Crystal record: LuAgOSe (P4/nmm)

LuAgOSe was derived from LaAgOSe (P4/nmm; itself a constructed crystal) by replacing La by Lu.

HSE06: hybrid DFT (VASP), gave the structure
r2SCAN: meta-GGA DFT (VASP), relaxed for itself
MACE-MPA-0: machine-learned potential, relaxed for itself
SCAN: meta-GGA DFT (VASP), at the HSE06 geometry

Computing times, on virtual CPUs of a shared AMD EPYC server
Method | k-points | One run
HSE06 (VASP) | 4×4×2 | 12 min on 16 CPUs
r2SCAN (VASP) | 6×6×3 | 5.5 min on 1 CPU
SCAN (VASP) | 6×6×3 | 6.6 min on 1 CPU
rMS-RPBEl (VASP) | 6×6×3 | 5.4 min on 1 CPU
HSE03 (VASP) | 4×4×2 | 8.1 min on 16 CPUs
MACE-MPA-0 | n/a | under 1 s on 1 CPU
One run is the wall time to compute the 8-atom cell from scratch, at fixed geometry with those k-points, plus any analysis of its bands, orbitals and charges, which differs between methods. Semilocal runs correct the energies, forces and stresses of HSE06 (VASP) for a coarse k-mesh, and a single run's time leaves them out.

A machine-learned potential finds that this structure, once disturbed, distorts and gains at least 21 meV per atom. The HSE06 k-mesh is coarse, which can put its gap about 0.05 eV off.

The crystal is tetragonal (P4/nmm). Its primitive cell in extended XYZ format, in Å:
8
Lattice="3.9053 0 0 0 3.9053 0 0 0 9.3715" pbc="T T T"
O 0 0 4.686
O 1.953 1.953 4.686
Se 1.953 0 7.396
Se 0 1.953 1.976
Ag 0 0 0
Ag 1.953 1.953 0
Lu 1.953 0 3.627
Lu 0 1.953 5.744

Lu has 4 O at 2.22 Å.

Property | Method and value
Band gap (eV) | HSE06 gives 1.81, r2SCAN gives 1.35, SCAN gives 1.24
Formation energy (eV/atom) | HSE06 gives −2.035, r2SCAN gives −2.099, MACE-MPA-0 gives −1.971
Volume per atom (Å³) | HSE06 gives 17.87, r2SCAN gives 17.77, MACE-MPA-0 gives 18.00
Harmonic-mean electron mass (m_e) | r2SCAN gives 0.203
Harmonic-mean hole mass (m_e) | r2SCAN gives 0.60
Highest TO phonon at Γ (cm⁻¹) | MACE-MPA-0 gives 447

In HSE06 the conduction edge is mainly Se s, Ag s and Se p. WC in the program GPAW disagrees on the band gap, giving 0.72 eV. All-electron WC in the program FLEUR disagrees on the band gap, giving 0.73 eV.

At 0 K, PBEsol in the program VASP finds no imaginary vibration at the zone centre, though MACE-MPA-0 finds it unstable, with imaginary vibration at the zone centre (down to 31i cm⁻¹).